Relaxed structures from a DFT study of an O vacancy near the interface of SiO2 on Si3N4

They can include metastable forms and reference structures, such as a clean host or a free molecule. Learned potentials proposed many of the starting structures, and made any amorphous part.

A periodic cell (H11N81O74Si97, charge +2), relaxed in HSE06:
263
Lattice="11.3 0 0 0 11.3 0 0.0291 0.0511 25.4063" pbc="T T T"
O 6.381 10.136 0.166
N 1.83 6.407 0.332
Si 6.919 8.609 0.266
Si 3.264 9.712 0.299
O 10.536 10.547 0.338
N 10.761 7.816 0.536
Si 9.694 2.312 0.683
O 5.108 5.912 0.764
N 4.247 8.353 0.822
O 11.152 2.991 0.941
N 1.72 9.235 0.871
Si 1.206 2.034 1.037
Si 6.235 4.83 1.142
N 3.824 11.122 1.089
N 8.351 3.151 1.287
Si 3.576 3.803 1.288
Si 5.561 10.904 1.295
N 6.31 1.045 1.619
O 2.635 2.525 1.626
N 5.189 3.538 1.728
N 9.306 0.919 1.775
Si 1.561 5.984 1.916
N 6.693 7.968 1.862
Si 10.637 11.16 1.86
Si 7.816 1.633 2.047
N 11.214 5.518 2.104
Si 10.621 7.184 2.148
N 0.715 0.894 2.186
N 2.797 4.919 2.314
N 7.284 5.351 2.406
Si 5.084 8.415 2.394
Si 1.336 9.255 2.541
Si 5.574 2.156 2.739
Si 8.116 3.911 2.828
N 10.965 9.736 2.782
N 5.247 10.056 2.814
Si 3.798 11.018 2.892
Si 7.498 6.988 3.025
N 1.132 7.531 2.988
N 9.249 7.234 3.161
N 7.13 2.567 3.396
H 3.763 6.752 3.428
Si 11.001 4.599 3.536
N 2.422 10.15 3.518
N 4.339 1.279 3.628
N 0.905 3.401 3.727
N 4.398 7.496 3.685
Si 0.726 1.669 3.818
N 9.518 3.834 3.804
Si 2.408 4.213 3.832
H 10.74 9.764 3.773
H 9.754 1.858 4.088
N 10.467 1.211 4.392
N 2.433 5.689 4.65
N 6.839 7.375 4.622
N 11.165 5.941 4.757
Si 9.662 6.668 4.768
Si 1.307 6.884 4.764
N 1.984 1.121 4.874
N 3.43 3.529 4.997
Si 3.539 1.861 5.114
Si 1.905 10.707 5.115
H 7.403 2.418 5.235
N 8.407 5.519 5.197
Si 5.239 7.218 5.179
Si 9.015 3.976 5.515
N 0.312 10.395 5.636
Si 10.254 0.309 5.789
Si 3.284 5.009 5.947
N 8.056 2.657 5.984
N 4.844 5.675 6.018
Si 7.744 6.823 6.006
N 9.249 7.709 6.035
N 1.84 7.692 6.194
N 3.064 10.132 6.244
N 8.908 10.657 6.288
H 10.915 4.868 6.396
H 5.541 10.664 6.41
N 5.047 8.285 6.554
N 4.173 1.526 6.678
N 10.186 4.228 6.677
Si 3.342 8.516 6.807
Si 9.268 9.082 6.99
Si 4.278 11.125 6.979
N 10.739 0.856 7.291
N 2.229 5.163 7.33
Si 0.344 10.634 7.368
Si 5.744 5.265 7.459
N 6.941 6.549 7.452
Si 7.447 2.478 7.582
N 6.045 3.544 7.648
Si 1.796 6.786 7.747
N 7.652 9.171 7.769
Si 7.943 10.903 7.758
N 6.76 0.869 7.92
Si 6.288 8.144 7.887
N 10.756 9.297 7.966
N 1.62 0.195 8.127
Si 4.664 2.541 8.092
N 0.577 3.144 8.3
Si 10.242 3.769 8.287
N 3.14 7.676 8.313
Si 0.524 1.482 8.425
N 8.906 2.701 8.526
Si 1.945 4.065 8.626
N 4.198 10.839 8.695
N 3.252 3.088 8.862
N 4.836 5.529 8.857
N 0.556 6.954 8.934
N 8.852 11.161 9.183
Si 5.638 0.365 9.251
Si 0.24 8.61 9.318
Si 2.576 10.966 9.434
Si 4.262 7.012 9.459
N 5.572 8.148 9.475
Si 9.385 1.448 9.605
N 10.208 4.852 9.604
H 5.196 4.963 9.617
N 5.072 1.857 9.704
N 1.691 9.542 9.87
N 11.066 1.237 9.966
N 1.706 4.851 10.145
H 9.352 4.861 10.14
Si 0.233 5.743 10.21
N 6.446 10.64 10.296
Si 3.542 2.303 10.41
N 2.385 1 10.646
Si 8.031 11.166 10.683
N 10.902 8.688 10.898
Si 5.841 9.138 10.86
N 8.416 1.563 10.989
N 3.842 6.499 11.044
H 8.794 7.052 11.027
Si 0.634 0.849 11.375
Si 2.911 5.026 11.354
Si 1.173 9.21 11.476
N 3.663 3.485 11.693
N 11.158 6.257 11.838
Si 9.963 7.543 11.77
O 7.031 8.735 11.918
N 4.448 9.178 11.919
N 8.697 10.74 12.224
Si 3.752 7.64 12.332
N 0.955 10.678 12.275
N 2.026 8.011 12.405
Si 9.074 1.152 12.496
N 10.774 1.582 12.585
O 2.21 5.411 12.777
O 5.609 4.751 12.913
Si 1.139 6.616 12.941
Si 7.428 9.929 12.996
N 6.083 11.057 13.027
Si 4.543 3.54 13.231
N 9.605 8.168 13.318
Si 4.6 10.25 13.319
H 10.171 8.986 13.517
O 3.26 11.142 13.521
O 5.426 2.246 13.553
O 8.048 1.617 13.683
N 4.649 7.053 13.753
Si 1.702 10.754 13.804
Si 6.508 1.143 13.947
Si 6.006 5.966 13.907
O 7.452 6.756 13.897
Si 0.118 1.885 14.117
O 1.223 3.051 14.131
O 0.831 6.891 14.519
Si 8.408 7.946 14.518
O 0.896 0.557 14.628
O 3.617 3.738 14.587
N 7.563 9.442 14.64
O 1.533 9.429 14.675
N 4.839 9.547 14.894
O 10.278 2.224 15.188
Si 4.514 7.918 15.245
O 6.186 5.161 15.314
Si 2.259 3.283 15.368
O 6.378 0.534 15.46
Si 1.533 8.028 15.458
Si 6.282 10.193 15.607
O 3.048 7.627 15.838
O 9.119 7.786 15.958
O 2.433 1.882 16.218
O 5.637 7.403 16.324
O 1.523 4.364 16.38
Si 6.345 5.977 16.694
Si 10.256 2.028 16.782
O 10.523 5.823 16.818
O 0.819 8.264 16.881
O 8.765 1.579 17.14
Si 9.308 6.802 17.217
O 6.171 9.959 17.218
O 0.094 1.002 17.266
Si 0.233 4.68 17.341
O 7.841 6.098 17.307
Si 1.699 0.924 17.353
O 10.587 3.4 17.534
O 1.961 10.603 17.487
O 5.514 5.143 17.759
Si 1.212 9.282 18.087
O 4.727 2.818 18.372
Si 8.004 1.779 18.532
O 7.32 3.245 18.645
Si 5.84 10.784 18.567
O 4.395 0.186 18.7
O 6.866 0.693 18.694
O 2.289 1.608 18.707
Si 5.851 3.923 18.737
O 9.652 7.515 18.653
O 0.693 5.104 18.822
O 11.093 9.71 18.753
Si 3.855 1.661 19.09
O 2.092 8.436 19.191
Si 9.973 8.843 19.533
O 9.098 1.444 19.679
O 8.563 9.593 19.777
O 6.014 9.853 19.894
O 5.778 4.65 20.185
O 3.821 6.564 20.151
Si 0.802 4.968 20.41
Si 2.5 7.481 20.438
O 3.964 2.103 20.646
O 1.871 3.797 20.708
Si 7.345 9.89 20.802
O 1.323 6.434 20.893
Si 4.814 5.627 21.027
O 10.575 8.716 21.057
Si 8.981 0.949 21.205
O 10.698 4.515 21.174
O 7.638 0.058 21.466
Si 3.173 3.229 21.473
O 2.883 8.419 21.722
O 10.206 11.312 21.681
O 4.003 4.55 21.939
O 9 2.39 21.977
O 5.704 6.591 21.966
O 7.216 8.789 21.996
Si 10.827 9.899 22.155
Si 10.136 3.49 22.298
O 1.105 10.213 22.39
O 2.72 2.445 22.793
Si 6.714 7.5 22.801
O 0.039 2.67 22.943
O 8.027 6.487 23.042
Si 2.192 9.166 22.959
O 9.365 4.33 23.531
O 10.178 9.352 23.541
Si 1.459 2.911 23.642
O 1.503 4.584 23.747
O 1.292 8.095 23.808
Si 8.129 5.194 23.917
O 3.725 6.545 24.019
O 3.236 9.778 24.061
N 6.165 7.776 24.394
Si 2.605 5.469 24.547
H 9.597 1.923 24.702
O 1.515 1.871 24.882
O 7.103 4.85 25.038
Si 4.753 7.164 25.136
Si 10 9.214 25.13
O 3.457 4.229 25.153
Si 1.115 7.936 25.389
O 8.495 8.777 25.369

A periodic cell (H11N81O74Si97, charge +1, net moment 1 μB), relaxed in HSE06:
263
Lattice="11.3 0 0 0 11.3 0 0.0291 0.0511 25.4063" pbc="T T T"
O 6.306 10.151 0.142
N 1.773 6.447 0.344
Si 6.843 8.627 0.252
Si 3.193 9.716 0.312
O 10.478 10.55 0.332
N 10.669 7.806 0.392
Si 9.659 2.267 0.696
O 5.023 5.919 0.769
N 4.184 8.361 0.82
N 1.648 9.234 0.877
O 11.108 2.964 0.955
Si 1.172 2.023 1.054
Si 6.157 4.823 1.108
N 3.762 11.134 1.087
N 8.325 3.12 1.289
Si 3.5 3.832 1.318
Si 5.499 10.918 1.28
Si 10.067 6.696 1.545
N 6.267 1.048 1.607
O 2.582 2.538 1.662
N 5.117 3.537 1.727
N 9.271 0.884 1.808
N 6.618 7.966 1.838
Si 10.62 11.128 1.88
N 11.185 5.508 2.023
Si 1.541 6.126 1.971
Si 7.78 1.609 2.056
N 0.686 0.876 2.197
N 2.72 4.954 2.331
N 7.186 5.313 2.407
Si 5.022 8.424 2.386
Si 1.301 9.186 2.582
Si 5.528 2.161 2.724
Si 8.062 3.893 2.813
N 10.984 9.772 2.848
N 5.204 10.064 2.796
N 9.15 7.159 2.941
Si 3.751 11.023 2.886
Si 7.387 6.953 2.981
H 10.257 9.099 3.05
N 1.457 7.53 3.075
N 7.088 2.555 3.397
Si 10.986 4.6 3.492
H 3.626 6.882 3.482
N 2.385 10.171 3.508
N 4.312 1.272 3.624
N 0.886 3.41 3.73
N 4.404 7.487 3.695
Si 0.712 1.674 3.823
N 9.498 3.841 3.761
Si 2.39 4.226 3.848
H 9.736 1.874 4.111
N 10.466 1.257 4.43
N 11.167 5.985 4.649
Si 9.661 6.702 4.589
N 6.819 7.383 4.592
N 2.421 5.657 4.72
Si 1.353 6.908 4.736
N 1.967 1.126 4.886
N 3.435 3.516 4.992
Si 3.528 1.853 5.108
N 8.428 5.553 5.111
Si 1.893 10.703 5.104
H 7.411 2.452 5.213
Si 5.234 7.204 5.175
Si 9.02 4.017 5.48
N 0.325 10.399 5.667
Si 10.281 0.295 5.778
Si 7.776 6.845 5.938
N 9.263 7.765 5.871
N 8.058 2.704 5.966
Si 3.306 4.981 5.964
N 4.866 5.657 6.017
N 1.858 7.686 6.212
N 3.071 10.13 6.236
N 8.917 10.669 6.271
H 10.839 5.005 6.4
H 5.549 10.659 6.417
N 5.059 8.269 6.559
N 4.176 1.522 6.678
N 10.156 4.313 6.675
Si 3.352 8.515 6.807
Si 9.293 9.082 6.913
Si 4.279 11.121 6.972
N 10.733 0.844 7.306
N 2.275 5.158 7.364
Si 5.785 5.261 7.439
N 6.992 6.545 7.402
Si 0.353 10.632 7.379
Si 7.463 2.479 7.561
N 6.058 3.535 7.647
Si 1.828 6.78 7.748
N 7.687 9.153 7.735
Si 7.971 10.891 7.746
N 6.787 0.863 7.911
Si 6.321 8.129 7.862
N 10.758 9.277 7.95
N 1.63 0.202 8.134
Si 4.673 2.537 8.087
N 0.581 3.151 8.267
Si 10.248 3.787 8.264
N 3.163 7.68 8.326
Si 0.53 1.487 8.409
N 8.925 2.704 8.506
Si 1.954 4.056 8.631
N 4.21 10.835 8.694
N 3.262 3.078 8.873
N 4.895 5.534 8.85
N 0.578 6.941 8.936
Si 5.657 0.361 9.235
N 8.873 11.154 9.179
Si 0.24 8.597 9.302
Si 4.296 7.008 9.447
Si 2.587 10.964 9.431
N 5.614 8.139 9.464
Si 9.405 1.447 9.582
N 10.219 4.851 9.602
H 5.261 4.972 9.609
N 5.089 1.85 9.702
N 1.689 9.542 9.859
N 11.085 1.254 9.962
N 1.711 4.829 10.158
H 9.379 4.817 10.16
Si 0.246 5.735 10.208
N 6.466 10.639 10.287
Si 3.559 2.292 10.413
N 2.403 0.99 10.657
Si 8.049 11.17 10.673
Si 5.868 9.133 10.845
N 10.906 8.675 10.889
N 8.437 1.567 10.973
N 3.863 6.489 11.033
H 8.801 7.034 11.037
Si 2.927 5.018 11.35
Si 0.648 0.851 11.367
Si 1.175 9.206 11.462
N 3.671 3.474 11.701
N 11.171 6.25 11.84
Si 9.973 7.533 11.768
O 7.053 8.739 11.915
N 4.473 9.168 11.907
N 8.71 10.75 12.223
Si 3.766 7.635 12.316
N 0.952 10.672 12.267
N 2.04 8.011 12.394
Si 9.085 1.163 12.484
N 10.788 1.587 12.585
O 2.233 5.414 12.775
O 5.605 4.741 12.929
Si 1.156 6.614 12.934
Si 7.443 9.934 12.993
N 6.095 11.059 13.02
Si 4.533 3.533 13.245
N 9.612 8.163 13.317
Si 4.617 10.242 13.306
H 10.182 8.977 13.518
O 3.27 11.124 13.503
O 5.417 2.24 13.573
O 8.047 1.634 13.662
N 4.658 7.054 13.748
Si 1.711 10.747 13.789
Si 6.515 1.144 13.942
Si 6.01 5.963 13.91
O 7.457 6.752 13.89
Si 0.12 1.881 14.124
O 1.187 3.082 14.182
O 0.844 6.888 14.512
Si 8.413 7.941 14.515
O 0.933 0.569 14.612
O 3.602 3.731 14.601
N 7.574 9.442 14.64
O 1.528 9.428 14.67
N 4.854 9.55 14.888
O 10.258 2.158 15.189
Si 4.524 7.924 15.237
O 6.194 5.166 15.32
Si 2.247 3.293 15.403
O 6.398 0.533 15.455
Si 1.541 8.027 15.453
Si 6.292 10.195 15.615
O 3.058 7.634 15.828
O 9.115 7.769 15.957
O 2.423 1.885 16.242
O 5.644 7.411 16.319
O 1.533 4.376 16.431
Si 6.337 5.981 16.703
Si 10.25 1.996 16.787
O 10.513 5.814 16.838
O 0.831 8.252 16.878
O 8.764 1.554 17.165
Si 9.3 6.8 17.23
O 6.168 9.974 17.228
O 0.093 0.976 17.271
O 7.829 6.104 17.327
Si 1.698 0.91 17.369
Si 0.221 4.674 17.375
O 10.585 3.38 17.511
O 1.973 10.589 17.487
O 5.478 5.151 17.749
Si 1.225 9.265 18.091
O 4.691 2.815 18.375
Si 7.982 1.802 18.542
O 7.285 3.262 18.584
Si 5.843 10.786 18.594
O 4.393 0.182 18.733
O 6.854 0.707 18.71
O 2.275 1.585 18.729
Si 5.814 3.927 18.726
O 9.647 7.527 18.654
O 11.101 9.704 18.737
O 0.628 5.085 18.873
Si 3.84 1.656 19.117
O 2.106 8.415 19.188
Si 9.974 8.858 19.533
O 9.052 1.527 19.718
O 8.564 9.603 19.781
O 6.03 9.856 19.917
O 5.757 4.635 20.174
O 3.857 6.589 20.222
Si 0.77 4.972 20.466
Si 2.513 7.484 20.464
O 3.943 2.109 20.666
O 1.86 3.811 20.729
Si 7.36 9.879 20.838
O 1.33 6.441 20.903
O 10.591 8.754 21.048
Si 4.852 5.618 21.073
Si 8.959 1.009 21.242
O 10.68 4.547 21.257
O 7.65 0.055 21.492
Si 3.159 3.241 21.501
O 10.216 0.073 21.633
O 2.859 8.462 21.723
O 8.969 2.431 22.043
O 4.01 4.547 21.96
O 5.815 6.521 21.992
O 7.24 8.755 22.008
Si 10.812 9.96 22.131
Si 10.087 3.549 22.412
O 1.085 10.261 22.393
O 2.691 2.461 22.815
Si 6.789 7.452 22.858
O 11.306 2.674 22.973
Si 2.159 9.199 22.962
O 8.122 6.562 23.253
O 10.093 9.443 23.49
Si 1.425 2.926 23.664
O 9.395 4.377 23.664
O 1.454 4.603 23.751
O 1.244 8.128 23.787
O 3.662 6.55 24.016
O 3.189 9.805 24.072
Si 8.356 5.39 24.323
N 6.102 7.791 24.39
Si 2.539 5.49 24.575
H 9.571 1.859 24.721
O 1.498 1.88 24.899
O 7.035 4.852 25.066
Si 4.696 7.17 25.131
Si 9.922 9.259 25.071
O 3.374 4.239 25.179
Si 1.06 7.961 25.37
O 8.424 8.831 25.373

A periodic cell (H11N81O74Si97), relaxed in HSE06:
263
Lattice="11.3 0 0 0 11.3 0 0.0291 0.0511 25.4063" pbc="T T T"
O 6.276 10.155 0.14
N 1.765 6.457 0.322
N 10.664 7.802 0.345
Si 6.834 8.637 0.252
Si 3.182 9.716 0.31
O 10.483 10.556 0.323
Si 9.617 2.239 0.687
O 4.987 5.912 0.765
N 4.17 8.361 0.808
O 11.078 2.912 0.92
N 1.638 9.238 0.863
Si 1.157 2.004 1.054
Si 6.14 4.829 1.105
N 3.742 11.135 1.092
N 8.302 3.097 1.311
Si 3.47 3.838 1.324
Si 9.89 6.509 1.262
Si 5.478 10.915 1.284
N 6.247 1.041 1.614
O 2.553 2.54 1.679
N 5.087 3.53 1.722
N 9.244 0.857 1.813
N 6.593 7.957 1.827
N 11.14 5.471 1.942
Si 1.464 6.116 1.938
Si 10.602 11.111 1.876
Si 7.76 1.591 2.077
N 0.666 0.864 2.206
N 2.674 4.962 2.321
Si 5.003 8.413 2.373
N 7.108 5.284 2.457
Si 1.274 9.171 2.562
Si 5.5 2.159 2.718
Si 8.019 3.883 2.824
N 9.121 7.087 2.833
N 10.953 9.747 2.84
N 5.179 10.053 2.797
H 10.247 9.018 2.88
Si 3.727 11.012 2.883
Si 7.376 6.933 2.953
N 1.44 7.52 3.055
N 7.056 2.536 3.416
Si 10.951 4.601 3.421
H 3.595 6.884 3.467
N 2.355 10.162 3.503
N 4.288 1.261 3.622
N 0.852 3.411 3.719
N 9.475 3.827 3.748
N 4.38 7.478 3.684
Si 0.693 1.679 3.815
Si 2.353 4.23 3.833
H 9.725 1.891 4.11
N 10.449 1.267 4.432
Si 9.635 6.712 4.476
N 11.138 5.981 4.597
N 6.807 7.386 4.572
N 2.393 5.653 4.721
Si 1.321 6.902 4.704
N 1.945 1.126 4.887
N 3.408 3.514 4.977
Si 3.506 1.852 5.094
N 8.421 5.555 5.085
Si 1.873 10.702 5.089
H 7.419 2.456 5.2
Si 5.226 7.197 5.151
Si 9.02 4.03 5.461
N 0.308 10.404 5.666
Si 10.27 0.302 5.77
N 9.259 7.778 5.802
Si 3.293 4.977 5.946
Si 7.779 6.849 5.901
N 8.059 2.713 5.96
N 4.854 5.652 6.003
N 1.841 7.681 6.196
N 3.054 10.131 6.229
N 8.908 10.675 6.263
H 10.811 5.041 6.384
H 5.535 10.66 6.415
N 5.047 8.262 6.544
N 4.16 1.525 6.672
N 10.143 4.337 6.671
Si 3.338 8.51 6.783
Si 9.286 9.075 6.865
Si 4.262 11.121 6.961
N 10.717 0.845 7.309
N 2.273 5.158 7.362
Si 5.782 5.263 7.415
N 6.993 6.546 7.374
Si 0.339 10.631 7.372
Si 7.459 2.482 7.546
N 6.052 3.534 7.639
Si 1.82 6.78 7.729
N 7.686 9.148 7.716
Si 7.971 10.884 7.737
Si 6.317 8.125 7.835
N 6.787 0.861 7.905
N 10.746 9.272 7.936
N 1.617 0.202 8.131
Si 4.665 2.538 8.075
N 0.574 3.153 8.261
Si 10.241 3.796 8.25
N 3.153 7.682 8.313
Si 0.52 1.489 8.401
N 8.919 2.71 8.501
Si 1.949 4.057 8.622
N 4.201 10.838 8.688
N 4.898 5.54 8.834
N 3.257 3.08 8.872
N 0.575 6.939 8.93
Si 5.653 0.362 9.222
N 8.867 11.154 9.177
Si 0.23 8.594 9.287
Si 4.292 7.012 9.426
N 5.612 8.142 9.449
Si 2.581 10.965 9.421
Si 9.401 1.449 9.57
N 10.217 4.85 9.601
H 5.27 4.981 9.592
N 5.085 1.85 9.695
N 1.681 9.542 9.851
N 11.08 1.259 9.961
N 1.708 4.827 10.155
H 9.386 4.798 10.17
Si 0.246 5.736 10.2
N 6.46 10.643 10.284
Si 3.557 2.291 10.406
N 2.399 0.989 10.656
Si 8.044 11.175 10.668
Si 5.87 9.132 10.831
N 10.9 8.672 10.88
N 8.437 1.571 10.967
N 3.864 6.489 11.022
H 8.798 7.028 11.037
Si 2.927 5.019 11.34
Si 0.645 0.854 11.363
Si 1.169 9.205 11.451
N 3.665 3.471 11.702
N 11.172 6.249 11.837
Si 9.972 7.531 11.763
O 7.055 8.743 11.908
N 4.48 9.164 11.904
N 8.707 10.757 12.221
Si 3.767 7.633 12.307
N 0.945 10.67 12.262
N 2.04 8.014 12.388
Si 9.081 1.17 12.478
N 10.787 1.591 12.59
O 2.237 5.418 12.769
O 5.595 4.734 12.945
Si 1.158 6.616 12.928
Si 7.444 9.934 12.991
N 6.096 11.06 13.019
Si 4.516 3.53 13.252
N 9.61 8.162 13.312
Si 4.625 10.236 13.304
H 10.181 8.976 13.511
O 3.273 11.11 13.494
O 8.035 1.648 13.65
O 5.398 2.235 13.588
N 4.662 7.057 13.746
Si 1.713 10.742 13.778
Si 6.51 1.146 13.94
Si 6.009 5.962 13.916
O 7.457 6.75 13.889
Si 0.11 1.875 14.136
O 1.14 3.107 14.238
O 0.847 6.888 14.508
Si 8.415 7.94 14.515
O 0.962 0.58 14.601
O 3.577 3.728 14.605
N 7.575 9.442 14.641
O 1.517 9.43 14.668
N 4.862 9.555 14.893
O 10.234 2.085 15.202
Si 4.529 7.928 15.234
O 6.199 5.173 15.33
Si 2.231 3.302 15.435
O 6.407 0.535 15.455
Si 1.542 8.027 15.451
Si 6.299 10.199 15.629
O 3.061 7.637 15.818
O 9.123 7.762 15.954
O 2.424 1.889 16.259
O 5.644 7.417 16.322
O 1.544 4.386 16.482
Si 6.338 5.988 16.716
Si 10.256 1.967 16.806
O 10.515 5.819 16.87
O 0.846 8.249 16.883
O 8.785 1.518 17.223
Si 9.304 6.814 17.247
O 6.184 9.989 17.246
O 0.114 0.965 17.292
O 7.828 6.122 17.34
Si 1.718 0.9 17.389
Si 0.215 4.673 17.417
O 10.583 3.372 17.487
O 2.001 10.58 17.491
O 5.473 5.156 17.755
Si 1.26 9.251 18.103
O 4.699 2.809 18.379
Si 7.991 1.815 18.585
O 7.288 3.273 18.557
Si 5.871 10.784 18.633
O 6.864 0.719 18.749
O 2.295 1.572 18.747
Si 5.816 3.929 18.731
O 9.65 7.557 18.66
O 11.139 9.701 18.745
O 4.415 0.174 18.768
O 0.573 5.059 18.93
Si 3.86 1.652 19.141
O 2.152 8.391 19.18
Si 9.996 8.882 19.552
O 9.031 1.595 19.791
O 8.593 9.636 19.798
O 6.071 9.855 19.953
O 5.773 4.626 20.179
O 3.924 6.611 20.301
Si 0.766 4.977 20.528
Si 2.557 7.488 20.489
O 3.962 2.122 20.681
O 1.885 3.83 20.745
O 1.366 6.449 20.909
Si 7.401 9.872 20.889
Si 4.921 5.614 21.13
O 10.618 8.789 21.06
Si 8.962 1.061 21.315
O 10.696 4.578 21.355
O 7.676 0.058 21.542
Si 3.177 3.253 21.523
O 10.234 0.119 21.644
O 2.869 8.508 21.716
O 4.053 4.538 21.988
O 5.954 6.452 22.033
O 7.306 8.714 22.024
O 8.965 2.476 22.131
Si 10.821 10.001 22.149
O 1.095 10.3 22.401
Si 10.074 3.61 22.547
O 2.689 2.455 22.816
Si 6.902 7.407 22.929
O 11.298 2.68 23.026
Si 2.165 9.229 22.965
O 8.236 6.625 23.457
O 10.079 9.487 23.486
Si 1.433 2.927 23.681
O 1.469 4.608 23.725
O 9.455 4.438 23.815
O 1.257 8.149 23.768
O 3.667 6.547 23.998
O 3.196 9.834 24.07
N 6.098 7.803 24.39
Si 2.538 5.499 24.57
H 9.492 1.827 24.718
Si 8.544 5.525 24.652
O 1.531 1.872 24.907
O 7.088 4.92 25.139
Si 4.697 7.169 25.122
Si 9.925 9.252 25.07
O 3.347 4.233 25.18
Si 1.035 7.967 25.353
O 8.414 8.883 25.394
